Relaxed structures from a DFT study of Ca on Ta's site at the top of the slip by 1/2[1-11] on (110) in Ta (Im-3m)

They can include metastable forms and reference structures, such as a clean host or a free molecule. Learned potentials proposed many of the starting structures, and made any amorphous part.

A guest at one site (CaTa107), relaxed in r2SCAN with the slip held:
108
Lattice="7.6326 -5.3971 0 1.9081 10.7941 0 -1.4311 0 21.1746" pbc="T T T"
Ta 5.722 -4.044 1.081
Ta 1.91 -1.354 1.082
Ta 4.773 -1.35 1.085
Ta 7.629 -1.348 1.086
Ta 0.95 1.345 1.08
Ta 3.818 1.344 1.082
Ta 6.681 1.355 1.08
Ta 2.859 4.044 1.082
Ta 5.722 4.05 1.076
Ta 8.589 4.054 1.079
Ta 1.911 6.747 1.084
Ta 4.77 6.745 1.086
Ta 3.818 -2.7 3.42
Ta 6.678 -2.7 3.425
Ta 0 -0.001 3.417
Ta 2.86 -0.007 3.423
Ta 5.722 -0.001 3.42
Ta 1.913 2.699 3.401
Ta 4.77 2.699 3.413
Ta 7.625 2.7 3.398
Ta 0.954 5.399 3.419
Ta 3.819 5.397 3.421
Ta 6.681 5.403 3.421
Ta 2.865 8.097 3.422
Ta 5.706 -4.028 5.75
Ta 1.926 -1.369 5.746
Ta 4.775 -1.349 5.749
Ta 7.634 -1.35 5.734
Ta 3.817 1.338 5.73
Ta 0.978 1.367 5.68
Ta 6.674 1.365 5.715
Ta 2.866 4.032 5.715
Ta 8.564 4.032 5.676
Ta 5.725 4.06 5.729
Ta 1.906 6.746 5.731
Ta 4.766 6.745 5.749
Ta 3.817 -2.698 8.097
Ta 6.692 -2.504 8.086
Ta 2.967 0.007 8.112
Ta 5.73 0.077 8.095
Ta 1.934 2.72 8.077
Ta 4.772 2.702 8.074
Ta 7.605 2.68 8.076
Ta 3.809 5.323 8.095
Ta 0.952 5.399 8.083
Ta 6.572 5.39 8.115
Ta 2.85 7.896 8.077
Ca 0.003 -0.007 8.174
Ta 5.267 -2.756 10.582
Ta 4.324 -0.02 10.604
Ta 7.166 -0.033 10.582
Ta 0.5 2.703 10.603
Ta 3.355 2.716 10.586
Ta 6.192 2.678 10.586
Ta 2.377 5.423 10.582
Ta 5.218 5.418 10.604
Ta 1.408 8.088 10.599
Ta 4.269 8.159 10.579
Ta 1.496 0.042 10.706
Ta 8.041 5.361 10.707
Ta 6.2 -1.358 12.934
Ta 3.338 -1.346 12.938
Ta 5.253 1.345 12.934
Ta 1.43 4.057 12.941
Ta 4.291 4.053 12.933
Ta 0.48 6.735 12.939
Ta 6.204 6.744 12.939
Ta 3.339 6.757 12.933
Ta -0.484 1.346 12.959
Ta 2.391 1.362 12.952
Ta 7.149 4.035 12.952
Ta 2.388 9.447 12.956
Ta 5.241 -2.699 15.252
Ta 1.428 0.002 15.272
Ta 4.295 0.001 15.256
Ta 7.159 -0.003 15.253
Ta 0.468 2.701 15.257
Ta 3.338 2.704 15.253
Ta 6.204 2.692 15.253
Ta 2.385 5.399 15.251
Ta 5.246 5.396 15.256
Ta 8.112 5.397 15.271
Ta 1.441 8.093 15.259
Ta 4.295 8.097 15.252
Ta 6.202 -1.35 17.592
Ta 3.343 -1.349 17.592
Ta -0.476 1.349 17.599
Ta 5.249 1.349 17.589
Ta 2.388 1.352 17.595
Ta 1.428 4.048 17.594
Ta 4.29 4.048 17.589
Ta 7.152 4.046 17.594
Ta 0.477 6.746 17.597
Ta 3.339 6.748 17.59
Ta 6.2 6.745 17.592
Ta 2.386 9.445 17.6
Ta 5.248 -2.697 19.927
Ta 1.433 0 19.926
Ta 4.296 0 19.927
Ta 7.158 0 19.923
Ta 0.478 2.699 19.924
Ta 3.339 2.697 19.919
Ta 6.201 2.699 19.918
Ta 2.384 5.397 19.926
Ta 5.244 5.397 19.922
Ta 8.107 5.397 19.926
Ta 1.432 8.095 19.927
Ta 4.292 8.095 19.926

A guest at one site (CaTa107), relaxed in r2SCAN with the slip held:
108
Lattice="7.6326 -5.3971 0 1.9081 10.7941 0 -1.4311 0 21.1746" pbc="T T T"
Ta 5.722 -4.046 1.08
Ta 1.909 -1.354 1.082
Ta 4.769 -1.35 1.069
Ta 7.631 -1.345 1.082
Ta 0.956 1.35 1.075
Ta 3.82 1.348 1.08
Ta 6.682 1.354 1.077
Ta 5.724 4.049 1.084
Ta 8.58 4.04 1.053
Ta 2.87 4.056 1.055
Ta 1.907 6.746 1.083
Ta 4.767 6.741 1.078
Ta -0.034 -0.053 3.322
Ta 1.946 2.751 3.322
Ta 3.809 -2.71 3.429
Ta 6.666 -2.687 3.401
Ta 2.877 -0.012 3.402
Ta 5.729 0.011 3.428
Ta 4.771 2.697 3.419
Ta 7.633 2.705 3.415
Ta 0.951 5.399 3.421
Ta 3.814 5.391 3.415
Ta 6.677 5.401 3.419
Ta 2.863 8.092 3.422
Ta 5.614 -4.042 5.745
Ta 1.946 -1.447 5.749
Ta 4.769 -1.35 5.745
Ta 3.927 1.344 5.746
Ta 5.726 4.047 5.748
Ta 1.909 6.744 5.746
Ta 7.593 -1.25 5.752
Ca 0.952 1.354 5.76
Ta 6.691 1.366 5.755
Ta 8.577 4.034 5.764
Ta 2.873 4.06 5.764
Ta 4.758 6.728 5.754
Ta 3.819 -2.709 8.096
Ta 6.665 -2.689 8.131
Ta 2.874 -0.011 8.127
Ta 5.725 0.012 8.096
Ta 4.759 2.703 8.11
Ta 7.631 2.704 8.114
Ta 0.952 5.417 8.11
Ta 3.819 5.394 8.115
Ta 6.688 5.393 8.108
Ta 2.865 8.076 8.107
Ta -0.018 -0.066 8.194
Ta 1.924 2.762 8.199
Ta 5.252 -2.692 10.588
Ta 1.424 -0.006 10.616
Ta 4.29 -0.003 10.584
Ta 7.155 -0.002 10.586
Ta 0.48 2.703 10.62
Ta 3.349 2.688 10.624
Ta 6.203 2.697 10.583
Ta 2.385 5.388 10.592
Ta 5.249 5.398 10.586
Ta 8.096 5.41 10.622
Ta 1.433 8.102 10.591
Ta 4.296 8.097 10.583
Ta 3.34 -1.355 12.933
Ta 6.202 -1.342 12.933
Ta 5.246 1.352 12.931
Ta 1.432 4.049 12.944
Ta 4.293 4.049 12.946
Ta 7.155 4.046 12.942
Ta 0.478 6.749 12.932
Ta 3.339 6.743 12.931
Ta 6.204 6.745 12.933
Ta 2.383 9.442 12.944
Ta 2.384 1.343 12.952
Ta -0.476 1.354 12.951
Ta 5.245 -2.695 15.247
Ta 4.293 0 15.247
Ta 7.155 0.006 15.247
Ta 4.293 8.091 15.246
Ta 1.431 -0.004 15.255
Ta 0.477 2.702 15.257
Ta 3.342 2.699 15.257
Ta 6.203 2.701 15.252
Ta 2.385 5.396 15.254
Ta 5.246 5.396 15.251
Ta 8.11 5.396 15.254
Ta 1.432 8.092 15.252
Ta 3.339 -1.35 17.585
Ta 6.202 -1.348 17.584
Ta -0.478 1.349 17.585
Ta 2.386 1.348 17.587
Ta 5.248 1.35 17.592
Ta 1.432 4.047 17.588
Ta 4.293 4.049 17.587
Ta 7.156 4.048 17.587
Ta 0.477 6.746 17.584
Ta 3.339 6.747 17.591
Ta 6.201 6.748 17.585
Ta 2.385 9.443 17.588
Ta 5.244 -2.694 19.918
Ta 1.436 -0.004 19.919
Ta 4.292 -0.001 19.924
Ta 7.15 -0.001 19.92
Ta 0.474 2.689 19.911
Ta 3.343 2.695 19.919
Ta 6.205 2.703 19.919
Ta 2.382 5.393 19.919
Ta 5.245 5.402 19.918
Ta 8.115 5.406 19.909
Ta 1.434 8.096 19.921
Ta 4.293 8.097 19.924

A guest at one site (CaTa107), relaxed in r2SCAN with the slip held:
108
Lattice="7.6326 -5.3971 0 1.9081 10.7941 0 -1.4311 0 21.1746" pbc="T T T"
Ta 0.998 1.405 0.972
Ta 8.546 3.991 0.968
Ta 5.71 -4.032 1.06
Ta 1.923 -1.364 1.061
Ta 4.773 -1.34 1.082
Ta 7.624 -1.347 1.079
Ta 3.819 1.344 1.08
Ta 6.68 1.354 1.067
Ta 2.86 4.044 1.067
Ta 5.723 4.054 1.079
Ta 1.915 6.743 1.079
Ta 4.766 6.737 1.082
Ta 3.816 -2.698 3.432
Ta 6.652 -2.585 3.442
Ca 0.001 -0.004 3.399
Ta 2.969 0.01 3.441
Ta 5.737 0.023 3.435
Ta 1.927 2.722 3.431
Ta 4.771 2.698 3.437
Ta 7.613 2.677 3.431
Ta 0.955 5.398 3.437
Ta 3.804 5.374 3.433
Ta 6.569 5.389 3.44
Ta 2.89 7.981 3.44
Ta 5.709 -4.032 5.774
Ta 1.921 -1.364 5.777
Ta 7.633 -1.35 5.767
Ta 4.777 -1.342 5.756
Ta 3.821 1.343 5.77
Ta 0.986 1.388 5.841
Ta 6.682 1.351 5.775
Ta 2.861 4.045 5.775
Ta 8.55 4.011 5.843
Ta 5.722 4.051 5.769
Ta 1.91 6.748 5.769
Ta 4.764 6.74 5.755
Ta 3.818 -2.701 8.119
Ta 6.676 -2.7 8.111
Ta 0 0.003 8.118
Ta 2.864 -0.011 8.11
Ta 5.727 0.003 8.113
Ta 1.917 2.694 8.132
Ta 4.77 2.695 8.112
Ta 7.623 2.705 8.132
Ta 0.955 5.399 8.106
Ta 3.815 5.392 8.113
Ta 6.676 5.405 8.107
Ta 2.864 8.101 8.112
Ta 5.246 -2.706 10.588
Ta 1.427 0.004 10.593
Ta 4.288 0.001 10.587
Ta 7.156 -0.003 10.593
Ta 0.471 2.701 10.595
Ta 3.34 2.709 10.597
Ta 6.201 2.69 10.595
Ta 2.384 5.401 10.591
Ta 5.252 5.396 10.585
Ta 8.115 5.391 10.59
Ta 1.438 8.093 10.597
Ta 4.293 8.101 10.589
Ta 3.341 -1.346 12.933
Ta 6.2 -1.349 12.935
Ta -0.477 1.35 12.932
Ta 2.386 1.351 12.936
Ta 5.249 1.351 12.935
Ta 1.429 4.045 12.937
Ta 4.291 4.05 12.933
Ta 7.156 4.046 12.932
Ta 0.477 6.744 12.936
Ta 3.34 6.745 12.933
Ta 6.199 6.746 12.931
Ta 2.388 9.444 12.934
Ta 5.247 -2.697 15.244
Ta 1.432 0 15.244
Ta 4.295 0.001 15.248
Ta 7.156 -0.001 15.244
Ta 0.477 2.696 15.246
Ta 3.339 2.698 15.242
Ta 6.202 2.7 15.244
Ta 5.245 5.398 15.241
Ta 8.108 5.397 15.239
Ta 1.431 8.094 15.245
Ta 4.293 8.095 15.245
Ta 2.384 5.396 15.25
Ta 3.339 -1.351 17.588
Ta 6.197 -1.35 17.584
Ta -0.482 1.34 17.572
Ta 2.389 1.346 17.582
Ta 5.249 1.353 17.583
Ta 1.428 4.045 17.583
Ta 4.289 4.053 17.58
Ta 7.16 4.056 17.571
Ta 0.48 6.746 17.583
Ta 3.341 6.749 17.589
Ta 6.198 6.75 17.577
Ta 2.39 9.441 17.579
Ta 5.245 -2.694 19.917
Ta 1.433 -0.005 19.917
Ta 4.294 0.004 19.917
Ta 7.154 0.001 19.921
Ta 0.485 2.71 19.888
Ta 3.338 2.698 19.92
Ta 6.193 2.689 19.887
Ta 2.383 5.393 19.918
Ta 5.246 5.401 19.916
Ta 8.111 5.397 19.907
Ta 1.435 8.093 19.918
Ta 4.293 8.094 19.913

A guest at one site (CaTa107), relaxed in r2SCAN with the slip held:
108
Lattice="7.6326 -5.3971 0 1.9081 10.7941 0 -1.4311 0 21.1746" pbc="T T T"
Ta 4.769 -1.348 1.092
Ta 7.597 -1.234 1.091
Ca 0.953 1.35 1.09
Ta 3.935 1.354 1.086
Ta 6.697 1.376 1.092
Ta 5.725 4.048 1.089
Ta 8.572 4.027 1.088
Ta 2.878 4.069 1.089
Ta 1.908 6.746 1.089
Ta 4.753 6.719 1.091
Ta 7.515 6.743 1.089
Ta 3.85 9.328 1.086
Ta 3.811 -2.705 3.442
Ta 5.731 0.009 3.441
Ta 4.773 2.694 3.443
Ta 0.949 5.399 3.443
Ta 6.676 5.403 3.445
Ta 2.868 8.093 3.444
Ta 6.664 -2.687 3.464
Ta -0.04 -0.054 3.539
Ta 2.878 -0.013 3.462
Ta 1.947 2.749 3.542
Ta 7.636 2.703 3.453
Ta 3.814 5.394 3.453
Ta 5.722 -4.048 5.763
Ta 1.911 -1.352 5.763
Ta 4.769 -1.348 5.769
Ta 7.628 -1.348 5.763
Ta 0.953 1.35 5.772
Ta 3.82 1.352 5.763
Ta 6.679 1.353 5.763
Ta 5.727 4.048 5.76
Ta 8.581 4.037 5.789
Ta 2.869 4.058 5.789
Ta 1.909 6.745 5.758
Ta 4.77 6.741 5.764
Ta 3.815 -2.696 8.104
Ta 6.677 -2.698 8.11
Ta 0.007 0.004 8.114
Ta 2.866 0.001 8.109
Ta 5.721 -0.002 8.104
Ta 1.905 2.697 8.115
Ta 4.773 2.697 8.109
Ta 7.634 2.702 8.11
Ta 0.946 5.396 8.106
Ta 3.813 5.392 8.11
Ta 6.678 5.398 8.107
Ta 2.868 8.095 8.104
Ta 5.245 -2.699 10.585
Ta 1.432 -0.002 10.587
Ta 4.292 -0.002 10.586
Ta 7.156 0.002 10.583
Ta 0.477 2.7 10.587
Ta 3.343 2.698 10.588
Ta 6.203 2.703 10.589
Ta 2.384 5.396 10.589
Ta 5.246 5.395 10.586
Ta 8.108 5.398 10.586
Ta 1.432 8.096 10.588
Ta 4.293 8.092 10.583
Ta 3.34 -1.351 12.926
Ta 6.204 -1.349 12.926
Ta -0.477 1.35 12.923
Ta 2.387 1.347 12.926
Ta 5.249 1.349 12.932
Ta 1.434 4.048 12.926
Ta 4.293 4.048 12.925
Ta 7.154 4.048 12.925
Ta 0.476 6.745 12.924
Ta 3.337 6.748 12.93
Ta 6.201 6.748 12.926
Ta 2.383 9.446 12.926
Ta 5.242 -2.696 15.237
Ta 1.434 -0.003 15.237
Ta 4.294 -0.003 15.243
Ta 7.152 0 15.24
Ta 0.473 2.691 15.231
Ta 3.343 2.695 15.239
Ta 6.205 2.701 15.24
Ta 2.383 5.394 15.24
Ta 5.245 5.4 15.238
Ta 8.113 5.405 15.229
Ta 1.434 8.097 15.239
Ta 4.293 8.098 15.244
Ta 3.339 -1.351 17.572
Ta 6.199 -1.345 17.58
Ta -0.475 1.349 17.572
Ta 2.389 1.348 17.58
Ta 5.248 1.354 17.579
Ta 4.292 4.049 17.583
Ta 7.15 4.04 17.552
Ta 1.437 4.057 17.552
Ta 0.475 6.747 17.582
Ta 3.338 6.742 17.578
Ta 6.2 6.747 17.58
Ta 2.388 9.441 17.579
Ta 0.516 2.752 19.815
Ta 8.071 5.346 19.812
Ta 5.231 -2.684 19.896
Ta 1.451 -0.015 19.895
Ta 4.299 0.009 19.921
Ta 7.149 0.001 19.914
Ta 3.341 2.694 19.913
Ta 6.204 2.705 19.903
Ta 2.382 5.391 19.903
Ta 5.245 5.402 19.914
Ta 1.436 8.094 19.914
Ta 4.287 8.085 19.922

A guest at one site (CaTa107), relaxed in r2SCAN with the slip held:
108
Lattice="7.6326 -5.3971 0 1.9081 10.7941 0 -1.4311 0 21.1746" pbc="T T T"
Ta 5.721 -4.057 1.1
Ta 4.786 -1.365 1.12
Ta 7.638 -1.339 1.098
Ta 6.68 1.342 1.105
Ta 0.935 1.368 1.119
Ta 5.723 4.039 1.115
Ta 2.86 4.051 1.103
Ta 8.584 4.051 1.104
Ta 4.776 6.745 1.104
Ta 1.913 6.753 1.114
Ta 3.853 1.399 1.203
Ta 3.775 9.397 1.2
Ta 3.82 -2.701 3.443
Ta -0.004 0.004 3.441
Ta 5.726 -0.005 3.442
Ta 1.904 2.702 3.443
Ta 7.632 2.697 3.442
Ta 0.957 5.403 3.443
Ta 3.817 5.398 3.44
Ta 6.677 5.392 3.445
Ta 6.681 -2.698 3.452
Ta 2.861 0 3.452
Ta 4.775 2.706 3.47
Ta 2.857 8.087 3.468
Ta 5.723 -4.049 5.756
Ta 4.774 -1.353 5.762
Ta 7.634 -1.352 5.755
Ta 1.91 -1.339 5.767
Ta 3.812 1.343 5.769
Ta 6.682 1.342 5.761
Ta 0.949 1.354 5.761
Ta 2.861 4.049 5.758
Ta 5.724 4.043 5.76
Ta 8.582 4.051 5.761
Ta 4.776 6.749 5.758
Ta 1.911 6.751 5.761
Ta 3.818 -2.696 8.102
Ta 6.679 -2.701 8.1
Ta -0.003 0.001 8.102
Ta 2.864 0.004 8.105
Ta 5.728 -0.001 8.103
Ta 1.908 2.7 8.103
Ta 4.767 2.695 8.104
Ta 7.633 2.693 8.104
Ta 0.957 5.394 8.097
Ta 3.816 5.399 8.104
Ta 6.675 5.394 8.099
Ta 2.863 8.101 8.101
Ta 5.247 -2.696 10.58
Ta 1.43 -0.004 10.576
Ta 4.296 -0.001 10.578
Ta 7.159 0.003 10.581
Ta 0.476 2.696 10.579
Ta 3.339 2.693 10.579
Ta 6.201 2.704 10.576
Ta 2.386 5.395 10.577
Ta 5.244 5.4 10.583
Ta 8.106 5.398 10.577
Ta 1.435 8.099 10.577
Ta 4.293 8.094 10.577
Ta 3.345 -1.354 12.919
Ta 6.203 -1.348 12.924
Ta 2.383 1.339 12.914
Ta 5.252 1.346 12.919
Ta -0.48 1.353 12.918
Ta 1.426 4.045 12.922
Ta 4.29 4.043 12.92
Ta 7.152 4.055 12.919
Ta 3.341 6.745 12.922
Ta 6.2 6.749 12.925
Ta 0.477 6.751 12.92
Ta 2.39 9.451 12.911
Ta 5.245 -2.699 15.228
Ta 1.432 0 15.228
Ta 4.297 -0.004 15.239
Ta 7.157 0.005 15.235
Ta 0.473 2.701 15.237
Ta 3.345 2.707 15.212
Ta 6.202 2.7 15.238
Ta 2.384 5.396 15.24
Ta 5.245 5.391 15.237
Ta 8.108 5.402 15.238
Ta 1.426 8.088 15.21
Ta 4.297 8.092 15.237
Ta 2.427 1.397 17.48
Ta 2.348 9.396 17.477
Ta 3.358 -1.368 17.562
Ta 6.205 -1.34 17.58
Ta 5.25 1.346 17.576
Ta -0.493 1.365 17.56
Ta 1.426 4.05 17.576
Ta 4.289 4.041 17.566
Ta 7.154 4.055 17.575
Ta 3.341 6.743 17.577
Ta 6.196 6.736 17.582
Ta 0.478 6.755 17.565
Ta 5.247 -2.699 19.927
Ca 1.431 0 19.927
Ta 4.413 0.006 19.927
Ta 7.173 0.027 19.926
Ta 3.352 2.717 19.927
Ta 6.201 2.699 19.927
Ta 0.443 2.821 19.928
Ta 2.385 5.397 19.927
Ta 5.23 5.37 19.929
Ta 7.99 5.391 19.928
Ta 4.328 7.973 19.927
Ta 1.418 8.077 19.927
